Relaxed structures from a DFT study of the gas-phase protolysis CoCp2 + N2H4 → Co(NH2NH)Cp + CpH

They can include metastable forms and fragments. Learned potentials proposed many of the starting structures.

A free molecule (5 C, 1 Co, 8 H and 2 N atoms, doublet), relaxed in ωB97X-D3(BJ):
16
pbc="F F F"
Co 0.312 0.027 0.389
C -1.143 0.732 -0.984
H -1.232 1.765 -1.32
C -1.744 0.173 0.194
H -2.387 0.704 0.896
C -1.402 -1.21 0.255
H -1.707 -1.912 1.031
C -0.524 -1.486 -0.826
H -0.061 -2.448 -1.048
C -0.38 -0.286 -1.601
H 0.228 -0.179 -2.5
N 1.197 1.036 1.652
H 1.259 2.037 1.49
N 2.148 0.374 0.826
H 2.708 0.946 0.203
H 2.728 -0.275 1.345

A free molecule (5 C, 1 Co, 8 H and 2 N atoms, quartet), relaxed in ωB97X-D3(BJ):
16
pbc="F F F"
Co 0.201 0.327 0.239
C 0.242 -0.935 -1.591
H 1.028 -0.845 -2.342
C -0.956 -0.16 -1.533
H -1.258 0.612 -2.241
C -1.71 -0.614 -0.408
H -2.682 -0.234 -0.093
C -0.985 -1.672 0.21
H -1.289 -2.215 1.106
C 0.215 -1.869 -0.517
H 0.997 -2.591 -0.279
N 1.147 1.051 1.609
H 1.661 1.042 2.478
N 1.007 2.345 1.014
H 0.488 2.997 1.595
H 1.895 2.761 0.752

The products' complex (10 C, 1 Co, 14 H and 2 N atoms, doublet), relaxed in ωB97X-D3(BJ):
27
pbc="F F F"
Co 0.758 -0.24 -1.109
C -1.758 0.27 1.346
H -2.394 -0.162 0.572
C -1.323 1.708 1.37
H -2.181 2.403 1.416
C -0.47 1.787 2.606
H 0.02 2.699 2.953
C -0.421 0.57 3.193
H 0.117 0.318 4.11
C -1.228 -0.379 2.404
H -1.36 -1.436 2.646
C 1.199 -1.314 -2.891
H 2.143 -1.268 -3.435
C 0.083 -0.43 -3.059
H 0.022 0.395 -3.768
C -0.959 -0.854 -2.18
H -1.938 -0.386 -2.08
C -0.464 -1.939 -1.412
H -0.999 -2.47 -0.625
C 0.87 -2.224 -1.858
H 1.518 -3.004 -1.46
N 1.471 1.367 -0.538
H -0.745 1.977 0.465
H 2.35 1.641 -0.969
N 1.728 0.356 0.429
H 1.27 0.542 1.316
H 2.692 0.071 0.558
